Relaxed point defects in ZnIn4P4S (R3m)

Each is one defect in a periodic cell, named by the atoms that it adds and removes. Nearby atoms may have rearranged, and its site needn't be the most stable one. Unless it was free, the lattice is the bulk crystal's, which may come from another functional.

One interstitial I atom (IIn28P28S7Zn7, charge -1), loosely relaxed in r2SCAN:
71
Lattice="-8.2565 -7.1504 0 2.0641 -10.7255 0 0 -2.3835 16.7346" pbc="T T T"
Zn -1.58 -10.697 0.046
Zn -6.649 -10.459 0.047
Zn -0.015 -7.105 0.028
Zn -4.218 -13.414 0.125
Zn -4.091 -7.724 0.11
Zn -2.387 -3.877 0.065
Zn 0.027 -0.39 0.059
P -6.238 -10.68 2.338
P -0.011 -7.112 2.341
P -6.204 -17.874 2.353
P -4.147 -14.144 2.359
P -1.991 -10.681 2.36
P -4.141 -7.155 2.358
P -2.111 -3.589 2.366
In -6.184 -15.455 3.118
In 0.013 -11.928 3.236
In -4.112 -11.787 3.22
In -6.205 -8.327 3.228
In -2.057 -8.314 3.22
In -4.179 -4.747 3.166
In -0.012 -4.742 3.204
P -6.185 -15.463 5.714
P -4.158 -4.737 5.749
P 0.008 -11.902 5.8
P -4.135 -11.845 5.787
P -6.2 -8.313 5.798
P -2.065 -8.305 5.785
P -0.005 -4.732 5.773
In -4.139 -16.656 6.631
In -6.189 -13.093 6.6
In -2.074 -13.084 6.614
In 0.016 -9.502 6.596
In -2.073 -5.916 6.607
In -4.124 -9.482 6.669
In 0.01 -2.366 6.661
P -4.118 -16.646 9.195
P -6.184 -13.091 9.171
P -2.069 -13.079 9.185
P -4.121 -9.493 9.224
P -0.001 -9.492 9.16
P -2.047 -5.902 9.171
P 0.014 -2.354 9.222
In -6.197 -17.829 10.029
In -4.088 -7.101 10.044
In 0.006 -7.121 10.049
In -4.122 -14.276 10.074
In -6.175 -10.728 10.077
In -2.043 -10.7 10.051
In -2.063 -3.534 10.066
P -6.211 -17.806 12.582
P -4.119 -14.259 12.638
P 0.004 -14.264 12.626
P -6.175 -10.759 12.636
P -2.038 -10.703 12.608
P -4.075 -7.089 12.601
P -0.012 -7.117 12.612
In -6.176 -8.323 13.25
In -6.187 -15.431 13.486
In -2.056 -15.446 13.529
In 0.025 -11.896 13.489
In -2.047 -8.345 13.5
In -0.018 -4.756 13.55
In -4.064 -11.892 13.582
I -4.07 -18.259 15.93
S -6.2 -10.722 15.944
S -2.011 -15.344 16.045
S -6.362 -15.164 15.994
S -3.515 -12.191 15.964
S 0.297 -11.884 15.989
S -2.171 -8.536 16.003
S -0.61 -5.05 15.963

One interstitial I atom (IIn28P28S7Zn7, charge +1), loosely relaxed in r2SCAN:
71
Lattice="-8.2565 -7.1504 0 2.0641 -10.7255 0 0 -2.3835 16.7346" pbc="T T T"
Zn -4.205 -7.245 0.002
Zn -0.1 -7.03 0.002
Zn -6.223 -17.424 0.079
Zn -2.523 -3.796 0.081
S -7.086 -10.171 0.877
P -6.21 -17.831 2.338
P -4.177 -14.332 2.268
P -2.062 -10.716 2.256
P -4.169 -7.163 2.3
P -0.033 -7.117 2.305
P -2.129 -3.603 2.337
P -6.265 -10.689 2.77
In -4.082 -11.965 3.106
In -0.015 -11.924 3.121
In -2.088 -8.342 3.134
In -6.238 -15.465 3.206
In -4.188 -4.785 3.193
In -6.206 -8.216 3.329
In -0.125 -4.83 3.325
P -4.21 -11.884 5.67
P -0.054 -11.899 5.679
P -2.118 -8.329 5.693
P -4.203 -4.754 5.745
P -6.248 -15.454 5.751
P -6.256 -8.266 5.849
P -0.111 -4.767 5.849
In -2.136 -13.073 6.498
In -0.052 -9.527 6.536
In -6.247 -13.082 6.589
In -4.169 -9.517 6.551
In -2.168 -5.984 6.622
In -0.069 -2.358 6.581
In -4.192 -16.62 6.655
P -2.165 -13.059 9.049
P -4.156 -9.505 9.112
P -0.042 -9.535 9.095
P -0.057 -2.374 9.135
P -4.18 -16.652 9.196
P -6.243 -13.089 9.15
P -2.134 -5.96 9.166
In -6.208 -10.696 9.934
In -0.045 -7.173 9.942
In -2.183 -3.532 9.851
In -6.242 -17.88 9.964
In -4.169 -14.273 9.984
In -2.096 -10.708 9.954
In -4.184 -7.149 10.005
P -0.131 -14.236 12.39
P -6.22 -17.896 12.528
P -4.132 -14.3 12.544
P -6.168 -10.699 12.512
P -2.063 -10.698 12.519
P -0.028 -7.196 12.526
P -4.165 -7.157 12.573
In -0.062 -4.739 12.903
In -6.18 -15.52 13.321
In -4.097 -11.924 13.311
In -2.074 -15.513 13.402
In -0.017 -11.911 13.39
In -6.228 -8.34 13.398
In -2.107 -8.344 13.405
I -0.752 -4.344 15.583
S -6.13 -15.674 15.842
S -3.903 -11.956 15.835
S -2.239 -15.518 15.929
S -0.03 -11.71 15.918
S -6.192 -8.367 15.921
S -2.192 -8.377 15.932
Zn -5.55 -13.501 16.387
Zn -4.147 -16.78 16.688
Zn -1.931 -13.079 16.692

One interstitial I atom (IIn28P28S7Zn7, atomic moments summing to 0.7 μB), relaxed in r2SCAN:
71
Lattice="-8.2565 -7.1504 0 2.0641 -10.7255 0 0 -2.3835 16.7346" pbc="T T T"
Zn -5.046 -13.813 0.552
P -4.195 -7.132 2.249
P -6.253 -10.67 2.302
P -2.123 -10.691 2.302
P 1.975 -10.707 2.291
P -0.095 -7.118 2.308
P -2.132 -3.553 2.259
P -4.337 -14.216 2.635
In -6.254 -8.29 3.142
In -4.208 -4.747 3.061
In -0.063 -4.736 3.146
In -0.071 -11.912 3.157
In -2.144 -8.316 3.174
In -6.388 -15.538 3.278
In -4.194 -11.778 3.272
P -0.042 -11.92 5.72
P -6.206 -8.315 5.699
P -2.091 -8.334 5.733
P -4.165 -4.762 5.661
P -0.024 -4.745 5.705
P -6.269 -15.532 5.806
P -4.162 -11.876 5.803
In -2.09 -5.944 6.543
In -0.005 -2.359 6.537
In -4.139 -16.679 6.578
In -6.229 -13.126 6.559
In -2.093 -13.131 6.57
In -0.065 -9.57 6.644
In -4.149 -9.497 6.612
P -4.104 -16.695 9.143
P -6.184 -13.163 9.117
P -2.06 -13.133 9.135
P -2.042 -5.956 9.104
P 0.052 -2.363 9.088
P -0.008 -9.567 9.195
P -4.105 -9.536 9.154
In -6.168 -10.782 9.913
In -1.998 -3.562 9.908
In -6.16 -17.886 10.015
In -4.11 -14.331 10.017
In -2.063 -10.769 10.026
In -4.084 -7.158 9.988
In 0.003 -7.168 9.998
P -1.947 -3.537 12.443
P -6.149 -10.808 12.45
P -4.081 -7.154 12.537
P -6.144 -17.892 12.595
P -4.081 -14.332 12.596
P -2.039 -10.753 12.593
P 0.029 -7.169 12.567
In -1.926 -15.456 13.31
In -6.141 -8.445 13.312
In -6.149 -15.519 13.422
In -4.103 -11.946 13.408
In 0.041 -11.939 13.427
In -2.031 -8.366 13.407
In 0.051 -4.779 13.391
S -1.188 -14.932 15.664
S -6.277 -9.218 15.704
I -3.15 -17.162 15.885
S -6.574 -15.268 15.929
S -4.045 -12.041 15.93
S 0.065 -11.765 15.946
S -2.148 -8.364 15.928
S 0.059 -4.815 15.915
Zn 1.937 -13.205 16.712
Zn -1.939 -12.979 16.729
Zn -6.185 -12.933 16.724
Zn -4.139 -9.718 16.679
Zn -0.187 -9.49 16.724
Zn -1.922 -5.952 16.689
